Relaxed structures: P-3m1 TiS2(0001) on Cmcm DyCl3(021)

12 cells of TiS2(0001) on 3 of DyCl3(021), with [01-10] along [100]; the film is strained by +0.8% and −4.1% in the plane and +1.9% along its normal. The learned potential PET-MAD placed the film on the substrate, for up to three pairs of terminations. DFT then relaxed up to 6 Å on each side of the interface, with the rest of the substrate held and the rest of the film rigid, and the same atoms of each slab alone.

The interface (72 Cl, 24 Dy, 96 S and 48 Ti atoms), relaxed in r2SCAN+rVV10:
240
Lattice="-11.3307 0 0 -5.6654 -10.3164 0 0 0 57.6" pbc="T T F"
Cl -11.332 -0.643 7.144
Cl -7.555 -0.643 7.144
Cl -3.778 -0.643 7.144
Cl -13.218 -8.084 8.674
Cl -9.441 -8.084 8.674
Cl -5.664 -8.084 8.674
Dy -15.109 -10.017 8.791
Dy -11.332 -10.017 8.791
Dy -7.555 -10.017 8.791
Cl -9.444 -2.579 9.3
Cl -5.667 -2.579 9.3
Cl -1.89 -2.579 9.3
Cl -11.331 -0.286 10.708
Cl -7.554 -0.286 10.708
Cl -3.777 -0.286 10.708
Cl -13.218 -5.141 11.05
Cl -9.441 -5.141 11.05
Cl -5.665 -5.141 11.05
Dy -11.332 -3.13 11.265
Dy -7.555 -3.13 11.265
Dy -3.778 -3.13 11.265
Cl -15.108 -7.783 11.995
Cl -11.331 -7.783 11.995
Cl -7.554 -7.783 11.995
Cl -9.443 -2.104 12.806
Cl -5.666 -2.104 12.806
Cl -1.889 -2.104 12.806
Dy -13.219 -6.744 13.528
Dy -9.442 -6.744 13.528
Dy -5.665 -6.744 13.528
Cl -11.331 -4.734 13.697
Cl -7.554 -4.734 13.697
Cl -3.777 -4.734 13.697
Cl -13.219 -9.586 14.136
Cl -9.442 -9.586 14.136
Cl -5.665 -9.586 14.136
Cl -15.108 -7.281 15.473
Cl -11.331 -7.281 15.473
Cl -7.554 -7.281 15.473
Cl -11.331 -1.817 15.911
Cl -7.554 -1.817 15.911
Cl -3.777 -1.817 15.911
Dy -15.108 -10.123 16.08
Dy -11.331 -10.123 16.08
Dy -7.554 -10.123 16.08
Cl -13.219 -4.431 16.846
Cl -9.442 -4.431 16.846
Cl -5.665 -4.431 16.846
Cl -13.219 -9.062 17.603
Cl -9.442 -9.062 17.603
Cl -5.665 -9.062 17.603
Dy -11.331 -3.37 18.368
Dy -7.554 -3.37 18.368
Dy -3.777 -3.37 18.368
Cl -9.442 -1.36 18.537
Cl -5.665 -1.36 18.537
Cl -1.889 -1.36 18.537
Cl -11.331 -6.213 18.976
Cl -7.554 -6.213 18.976
Cl -3.777 -6.213 18.976
Cl -13.219 -3.907 20.312
Cl -9.442 -3.907 20.312
Cl -5.665 -3.907 20.312
Cl -15.108 -8.76 20.751
Cl -11.331 -8.76 20.751
Cl -7.554 -8.76 20.751
Dy -13.219 -6.75 20.92
Dy -9.442 -6.75 20.92
Dy -5.665 -6.75 20.92
Cl -11.332 -1.067 21.613
Cl -7.553 -1.063 21.617
Cl -3.783 -1.065 21.618
Cl -11.33 -5.7 22.461
Cl -7.553 -5.704 22.459
Cl -3.778 -5.703 22.459
Dy -9.446 -0.038 23.16
Dy -5.667 -0.037 23.166
Dy -1.889 -0.04 23.16
Cl -13.221 -8.339 23.378
Cl -9.445 -8.34 23.38
Cl -5.668 -8.341 23.381
Cl -9.434 -2.896 23.68
Cl -5.671 -2.893 23.693
Cl -1.9 -2.896 23.678
Cl -11.334 -0.613 25.095
Cl -7.566 -0.594 25.105
Cl -3.768 -0.6 25.106
Dy -11.331 -3.506 25.564
Dy -7.559 -3.458 25.606
Dy -3.779 -3.466 25.597
Cl -13.235 -5.414 25.753
Cl -9.43 -5.408 25.77
Cl -5.67 -5.377 25.825
Cl -9.473 -2.486 27.182
Cl -1.862 -2.509 27.177
Cl -5.67 -2.414 27.173
S -13.909 -8.758 30.161
S -8.247 -8.765 30.17
S -11.078 -7.034 30.158
S -5.413 -7.026 30.166
S -13.914 -5.299 30.173
S -8.237 -5.305 30.164
S -11.078 -3.589 30.176
S -5.402 -3.601 30.231
S -8.216 -1.876 30.201
S -2.599 -1.871 30.234
S -11.076 -0.168 30.165
S -5.405 -0.167 30.194
Ti -11.987 -8.755 31.594
Ti -6.336 -8.751 31.589
Ti -14.826 -7.042 31.59
Ti -9.161 -7.023 31.582
Ti -12.003 -5.315 31.596
Ti -6.321 -5.316 31.624
Ti -9.163 -3.595 31.605
Ti -11.994 -1.873 31.612
Ti -9.163 -0.154 31.599
Ti -3.5 -0.152 31.642
Ti -3.497 -3.592 31.651
Ti -6.332 -1.874 31.651
S -15.757 -8.751 33.019
S -10.101 -8.733 33.034
S -12.927 -7.032 33.02
S -7.267 -7.045 33.025
S -10.09 -5.32 33.021
S -4.428 -5.336 33.049
S -12.912 -3.605 33.048
S -10.094 -1.873 33.033
S -7.267 -0.141 33.042
S -1.584 -0.142 33.042
S -7.271 -3.603 33.051
S -4.426 -1.87 33.075
S -13.829 -8.752 35.97
S -8.163 -8.752 35.97
S -10.996 -7.033 35.97
S -5.33 -7.033 35.97
S -13.829 -5.313 35.97
S -8.163 -5.313 35.97
S -10.996 -3.594 35.97
S -5.33 -3.594 35.97
S -8.163 -1.875 35.97
S -2.498 -1.875 35.97
S -10.996 -0.155 35.97
S -5.33 -0.155 35.97
Ti -11.923 -8.752 37.401
Ti -6.258 -8.752 37.401
Ti -14.756 -7.033 37.401
Ti -9.091 -7.033 37.401
Ti -11.923 -5.313 37.401
Ti -6.258 -5.313 37.401
Ti -9.091 -3.594 37.401
Ti -3.425 -3.594 37.401
Ti -11.923 -1.875 37.401
Ti -6.258 -1.875 37.401
Ti -9.091 -0.155 37.401
Ti -3.425 -0.155 37.401
S -15.687 -8.753 38.831
S -10.022 -8.753 38.831
S -12.854 -7.033 38.831
S -7.189 -7.033 38.831
S -10.022 -5.314 38.831
S -4.356 -5.314 38.831
S -12.854 -3.594 38.831
S -7.189 -3.594 38.831
S -10.022 -1.875 38.831
S -4.356 -1.875 38.831
S -7.189 -0.156 38.831
S -1.524 -0.156 38.831
S -13.829 -8.752 41.801
S -8.163 -8.752 41.801
S -10.996 -7.033 41.801
S -5.33 -7.033 41.801
S -13.829 -5.313 41.801
S -8.163 -5.313 41.801
S -10.996 -3.594 41.801
S -5.33 -3.594 41.801
S -8.163 -1.875 41.801
S -2.498 -1.875 41.801
S -10.996 -0.155 41.801
S -5.33 -0.155 41.801
Ti -11.923 -8.752 43.232
Ti -6.258 -8.752 43.232
Ti -14.756 -7.033 43.232
Ti -9.091 -7.033 43.232
Ti -11.923 -5.313 43.232
Ti -6.258 -5.313 43.232
Ti -9.091 -3.594 43.232
Ti -3.425 -3.594 43.232
Ti -11.923 -1.875 43.232
Ti -6.258 -1.875 43.232
Ti -9.091 -0.155 43.232
Ti -3.425 -0.155 43.232
S -15.687 -8.753 44.663
S -10.022 -8.753 44.663
S -12.854 -7.033 44.663
S -7.189 -7.033 44.663
S -10.022 -5.314 44.663
S -4.356 -5.314 44.663
S -12.854 -3.594 44.663
S -7.189 -3.594 44.663
S -10.022 -1.875 44.663
S -4.356 -1.875 44.663
S -7.189 -0.156 44.663
S -1.524 -0.156 44.663
S -13.752 -8.749 47.603
S -8.086 -8.749 47.603
S -10.919 -7.029 47.603
S -5.254 -7.029 47.603
S -13.752 -5.31 47.603
S -8.086 -5.31 47.603
S -10.919 -3.591 47.603
S -5.254 -3.591 47.603
S -8.086 -1.871 47.603
S -2.421 -1.871 47.603
S -10.919 -0.152 47.603
S -5.254 -0.152 47.603
Ti -11.847 -8.756 49.03
Ti -6.181 -8.756 49.03
Ti -14.679 -7.036 49.03
Ti -9.014 -7.036 49.03
Ti -11.847 -5.317 49.03
Ti -6.181 -5.317 49.03
Ti -9.014 -3.598 49.03
Ti -3.349 -3.598 49.03
Ti -11.847 -1.878 49.03
Ti -6.181 -1.878 49.03
Ti -9.014 -0.159 49.03
Ti -3.349 -0.159 49.03
S -15.604 -8.75 50.465
S -9.939 -8.75 50.465
S -12.772 -7.03 50.465
S -7.106 -7.03 50.465
S -9.939 -5.311 50.465
S -4.274 -5.311 50.465
S -12.772 -3.592 50.465
S -7.106 -3.592 50.465
S -9.939 -1.872 50.465
S -4.274 -1.872 50.465
S -7.106 -0.153 50.465
S -1.441 -0.153 50.465

The strained slab of P-3m1 TiS2(0001) alone (96 S and 48 Ti atoms), relaxed in r2SCAN+rVV10:
144
Lattice="-11.3307 0 0 -5.6654 -10.3164 0 0 0 33.6" pbc="T T F"
S -13.902 -8.749 6.652
S -8.237 -8.749 6.652
S -11.07 -7.03 6.652
S -5.404 -7.03 6.652
S -13.902 -5.311 6.652
S -8.237 -5.311 6.652
S -11.07 -3.591 6.652
S -5.404 -3.591 6.652
S -8.237 -1.872 6.652
S -2.572 -1.872 6.652
S -11.07 -0.152 6.652
S -5.404 -0.152 6.652
Ti -11.991 -8.75 8.087
Ti -6.326 -8.75 8.087
Ti -14.824 -7.03 8.087
Ti -9.159 -7.03 8.087
Ti -11.991 -5.311 8.087
Ti -6.326 -5.311 8.087
Ti -9.159 -3.592 8.087
Ti -3.493 -3.592 8.087
Ti -11.991 -1.872 8.087
Ti -6.326 -1.872 8.087
Ti -9.159 -0.153 8.087
Ti -3.493 -0.153 8.087
S -15.754 -8.748 9.515
S -10.089 -8.748 9.515
S -12.921 -7.029 9.515
S -7.256 -7.029 9.515
S -10.089 -5.309 9.515
S -4.423 -5.309 9.515
S -12.921 -3.59 9.515
S -7.256 -3.59 9.515
S -10.089 -1.871 9.515
S -4.423 -1.871 9.515
S -7.256 -0.151 9.515
S -1.591 -0.151 9.515
S -13.82 -8.744 12.453
S -8.155 -8.744 12.453
S -10.987 -7.025 12.453
S -5.322 -7.025 12.453
S -13.82 -5.305 12.453
S -8.155 -5.305 12.453
S -10.987 -3.586 12.453
S -5.322 -3.586 12.453
S -8.155 -1.866 12.453
S -2.489 -1.866 12.453
S -10.987 -0.147 12.453
S -5.322 -0.147 12.453
Ti -11.915 -8.744 13.884
Ti -6.25 -8.744 13.884
Ti -14.748 -7.024 13.884
Ti -9.082 -7.024 13.884
Ti -11.915 -5.305 13.884
Ti -6.25 -5.305 13.884
Ti -9.082 -3.586 13.884
Ti -3.417 -3.586 13.884
Ti -11.915 -1.866 13.884
Ti -6.25 -1.866 13.884
Ti -9.082 -0.147 13.884
Ti -3.417 -0.147 13.884
S -15.679 -8.744 15.314
S -10.013 -8.744 15.314
S -12.846 -7.025 15.314
S -7.181 -7.025 15.314
S -10.013 -5.306 15.314
S -4.348 -5.306 15.314
S -12.846 -3.586 15.314
S -7.181 -3.586 15.314
S -10.013 -1.867 15.314
S -4.348 -1.867 15.314
S -7.181 -0.147 15.314
S -1.515 -0.147 15.314
S -13.82 -8.744 18.284
S -8.155 -8.744 18.284
S -10.987 -7.025 18.284
S -5.322 -7.025 18.284
S -13.82 -5.305 18.284
S -8.155 -5.305 18.284
S -10.987 -3.586 18.284
S -5.322 -3.586 18.284
S -8.155 -1.866 18.284
S -2.489 -1.866 18.284
S -10.987 -0.147 18.284
S -5.322 -0.147 18.284
Ti -11.915 -8.744 19.715
Ti -6.25 -8.744 19.715
Ti -14.748 -7.024 19.715
Ti -9.082 -7.024 19.715
Ti -11.915 -5.305 19.715
Ti -6.25 -5.305 19.715
Ti -9.082 -3.586 19.715
Ti -3.417 -3.586 19.715
Ti -11.915 -1.866 19.715
Ti -6.25 -1.866 19.715
Ti -9.082 -0.147 19.715
Ti -3.417 -0.147 19.715
S -15.679 -8.744 21.145
S -10.013 -8.744 21.145
S -12.846 -7.025 21.145
S -7.181 -7.025 21.145
S -10.013 -5.306 21.145
S -4.348 -5.306 21.145
S -12.846 -3.586 21.145
S -7.181 -3.586 21.145
S -10.013 -1.867 21.145
S -4.348 -1.867 21.145
S -7.181 -0.147 21.145
S -1.515 -0.147 21.145
S -13.743 -8.741 24.086
S -8.078 -8.741 24.086
S -10.911 -7.021 24.086
S -5.245 -7.021 24.086
S -13.743 -5.302 24.086
S -8.078 -5.302 24.086
S -10.911 -3.582 24.086
S -5.245 -3.582 24.086
S -8.078 -1.863 24.086
S -2.413 -1.863 24.086
S -10.911 -0.143 24.086
S -5.245 -0.143 24.086
Ti -11.838 -8.748 25.513
Ti -6.173 -8.748 25.513
Ti -14.671 -7.028 25.513
Ti -9.005 -7.028 25.513
Ti -11.838 -5.309 25.513
Ti -6.173 -5.309 25.513
Ti -9.005 -3.589 25.513
Ti -3.34 -3.589 25.513
Ti -11.838 -1.87 25.513
Ti -6.173 -1.87 25.513
Ti -9.005 -0.15 25.513
Ti -3.34 -0.15 25.513
S -15.596 -8.742 26.948
S -9.931 -8.742 26.948
S -12.763 -7.022 26.948
S -7.098 -7.022 26.948
S -9.931 -5.303 26.948
S -4.265 -5.303 26.948
S -12.763 -3.583 26.948
S -7.098 -3.583 26.948
S -9.931 -1.864 26.948
S -4.265 -1.864 26.948
S -7.098 -0.145 26.948
S -1.433 -0.145 26.948

The interface (72 Cl, 24 Dy, 96 S and 48 Ti atoms), relaxed in r2SCAN+rVV10:
240
Lattice="-11.3307 0 0 -5.6654 -10.3164 0 0 0 57.6" pbc="T T F"
Cl -9.444 -2.287 7.231
Cl -5.667 -2.287 7.231
Cl -1.89 -2.287 7.231
Cl -13.219 -5.157 8.692
Cl -9.442 -5.157 8.692
Cl -5.665 -5.157 8.692
Dy -11.333 -3.163 8.96
Dy -7.556 -3.163 8.96
Dy -3.779 -3.163 8.96
Cl -15.107 -7.804 9.667
Cl -11.33 -7.804 9.667
Cl -7.553 -7.804 9.667
Cl -9.443 -2.008 10.466
Cl -5.666 -2.008 10.466
Cl -1.889 -2.008 10.466
Dy -13.219 -6.756 11.184
Dy -9.442 -6.756 11.184
Dy -5.665 -6.756 11.184
Cl -11.329 -4.725 11.363
Cl -7.552 -4.725 11.363
Cl -3.775 -4.725 11.363
Cl -13.22 -9.588 11.807
Cl -9.443 -9.588 11.807
Cl -5.666 -9.588 11.807
Cl -15.108 -7.281 13.147
Cl -11.331 -7.281 13.147
Cl -7.554 -7.281 13.147
Cl -11.331 -1.817 13.586
Cl -7.554 -1.817 13.586
Cl -3.777 -1.817 13.586
Dy -15.108 -10.123 13.755
Dy -11.331 -10.123 13.755
Dy -7.554 -10.123 13.755
Cl -13.219 -4.431 14.52
Cl -9.442 -4.431 14.52
Cl -5.665 -4.431 14.52
Cl -13.219 -9.062 15.277
Cl -9.442 -9.062 15.277
Cl -5.665 -9.062 15.277
Dy -11.331 -3.37 16.042
Dy -7.554 -3.37 16.042
Dy -3.777 -3.37 16.042
Cl -9.442 -1.36 16.212
Cl -5.665 -1.36 16.212
Cl -1.889 -1.36 16.212
Cl -11.331 -6.213 16.65
Cl -7.554 -6.213 16.65
Cl -3.777 -6.213 16.65
Cl -13.219 -3.907 17.987
Cl -9.442 -3.907 17.987
Cl -5.665 -3.907 17.987
Cl -15.108 -8.76 18.425
Cl -11.331 -8.76 18.425
Cl -7.554 -8.76 18.425
Dy -13.219 -6.75 18.594
Dy -9.442 -6.75 18.594
Dy -5.665 -6.75 18.594
Cl -11.331 -1.058 19.36
Cl -7.554 -1.058 19.36
Cl -3.777 -1.058 19.36
Cl -11.331 -5.689 20.117
Cl -7.554 -5.689 20.117
Cl -3.777 -5.689 20.117
Dy -15.108 -10.313 20.882
Dy -11.331 -10.313 20.882
Dy -7.554 -10.313 20.882
Cl -13.219 -8.303 21.051
Cl -9.442 -8.303 21.051
Cl -5.665 -8.303 21.051
Cl -9.438 -2.832 21.516
Cl -5.666 -2.829 21.523
Cl -1.892 -2.831 21.514
Cl -11.331 -0.553 22.838
Cl -7.556 -0.549 22.844
Cl -3.774 -0.549 22.844
Cl -13.216 -5.366 23.26
Cl -9.444 -5.367 23.261
Cl -5.666 -5.368 23.259
Dy -11.33 -3.35 23.464
Dy -7.554 -3.348 23.486
Dy -3.776 -3.349 23.483
Cl -11.328 -8.041 23.894
Cl -15.118 -8.076 23.954
Cl -7.543 -8.083 23.967
Cl -9.455 -2.351 25.028
Cl -1.876 -2.352 25.027
Cl -5.663 -2.339 25.031
Dy -13.216 -7.048 25.521
Dy -9.444 -7.043 25.526
Dy -5.663 -7.006 25.549
Cl -3.765 -5.052 25.94
Cl -7.562 -5.046 25.936
Cl -11.331 -5.104 25.986
Cl -11.33 -8.229 27.043
Cl -15.108 -8.059 27.151
Cl -7.549 -8.034 27.17
S -14.125 -9.31 30.121
S -8.492 -9.31 30.12
S -5.639 -7.594 30.104
S -14.133 -5.881 30.091
S -8.486 -5.882 30.088
S -11.315 -4.161 30.086
S -5.647 -4.155 30.067
S -8.482 -2.428 30.074
S -2.815 -2.426 30.076
S -11.31 -0.703 30.081
S -5.646 -0.696 30.095
S -11.313 -7.583 30.165
Ti -6.569 -9.31 31.524
Ti -15.065 -7.586 31.539
Ti -6.57 -5.87 31.508
Ti -3.729 -4.154 31.498
Ti -9.397 -4.14 31.511
Ti -12.233 -2.428 31.502
Ti -6.561 -2.43 31.498
Ti -9.397 -0.708 31.519
Ti -3.737 -0.713 31.534
Ti -12.233 -9.309 31.566
Ti -9.398 -7.59 31.555
Ti -12.225 -5.865 31.556
S -4.665 -5.858 32.94
S -13.171 -4.133 32.946
S -7.493 -4.147 32.932
S -10.331 -2.433 32.937
S -4.67 -2.442 32.937
S -1.826 -0.721 32.947
S -15.998 -9.315 32.953
S -10.322 -9.32 32.979
S -13.171 -7.583 32.978
S -7.486 -7.581 32.958
S -10.321 -5.85 32.967
S -7.5 -0.731 32.956
S -14.064 -9.308 35.883
S -8.399 -9.308 35.883
S -11.232 -7.589 35.883
S -5.566 -7.589 35.883
S -14.064 -5.869 35.883
S -8.399 -5.869 35.883
S -11.232 -4.15 35.883
S -5.566 -4.15 35.883
S -8.399 -2.43 35.883
S -2.733 -2.43 35.883
S -11.232 -0.711 35.883
S -5.566 -0.711 35.883
Ti -12.159 -9.308 37.315
Ti -6.494 -9.308 37.315
Ti -14.992 -7.588 37.315
Ti -9.326 -7.588 37.315
Ti -12.159 -5.869 37.315
Ti -6.494 -5.869 37.315
Ti -9.326 -4.15 37.315
Ti -3.661 -4.15 37.315
Ti -12.159 -2.43 37.315
Ti -6.494 -2.43 37.315
Ti -9.326 -0.711 37.315
Ti -3.661 -0.711 37.315
S -15.923 -9.309 38.745
S -10.257 -9.309 38.745
S -13.09 -7.589 38.745
S -7.425 -7.589 38.745
S -10.257 -5.87 38.745
S -4.592 -5.87 38.745
S -13.09 -4.15 38.745
S -7.425 -4.15 38.745
S -10.257 -2.431 38.745
S -4.592 -2.431 38.745
S -7.425 -0.711 38.745
S -1.759 -0.711 38.745
S -14.064 -9.308 41.715
S -8.399 -9.308 41.715
S -11.232 -7.589 41.715
S -5.566 -7.589 41.715
S -14.064 -5.869 41.715
S -8.399 -5.869 41.715
S -11.232 -4.15 41.715
S -5.566 -4.15 41.715
S -8.399 -2.43 41.715
S -2.733 -2.43 41.715
S -11.232 -0.711 41.715
S -5.566 -0.711 41.715
Ti -12.159 -9.308 43.146
Ti -6.494 -9.308 43.146
Ti -14.992 -7.588 43.146
Ti -9.326 -7.588 43.146
Ti -12.159 -5.869 43.146
Ti -6.494 -5.869 43.146
Ti -9.326 -4.15 43.146
Ti -3.661 -4.15 43.146
Ti -12.159 -2.43 43.146
Ti -6.494 -2.43 43.146
Ti -9.326 -0.711 43.146
Ti -3.661 -0.711 43.146
S -15.923 -9.309 44.576
S -10.257 -9.309 44.576
S -13.09 -7.589 44.576
S -7.425 -7.589 44.576
S -10.257 -5.87 44.576
S -4.592 -5.87 44.576
S -13.09 -4.15 44.576
S -7.425 -4.15 44.576
S -10.257 -2.431 44.576
S -4.592 -2.431 44.576
S -7.425 -0.711 44.576
S -1.759 -0.711 44.576
S -13.988 -9.305 47.517
S -8.322 -9.305 47.517
S -11.155 -7.585 47.517
S -5.489 -7.585 47.517
S -13.988 -5.866 47.517
S -8.322 -5.866 47.517
S -11.155 -4.146 47.517
S -5.489 -4.146 47.517
S -8.322 -2.427 47.517
S -2.657 -2.427 47.517
S -11.155 -0.708 47.517
S -5.489 -0.708 47.517
Ti -12.082 -9.312 48.944
Ti -6.417 -9.312 48.944
Ti -14.915 -7.592 48.944
Ti -9.25 -7.592 48.944
Ti -12.082 -5.873 48.944
Ti -6.417 -5.873 48.944
Ti -9.25 -4.153 48.944
Ti -3.584 -4.153 48.944
Ti -12.082 -2.434 48.944
Ti -6.417 -2.434 48.944
Ti -9.25 -0.714 48.944
Ti -3.584 -0.714 48.944
S -15.84 -9.306 50.379
S -10.175 -9.306 50.379
S -13.007 -7.586 50.379
S -7.342 -7.586 50.379
S -10.175 -5.867 50.379
S -4.509 -5.867 50.379
S -13.008 -4.147 50.379
S -7.342 -4.147 50.379
S -10.175 -2.428 50.379
S -4.509 -2.428 50.379
S -7.342 -0.709 50.379
S -1.677 -0.709 50.379
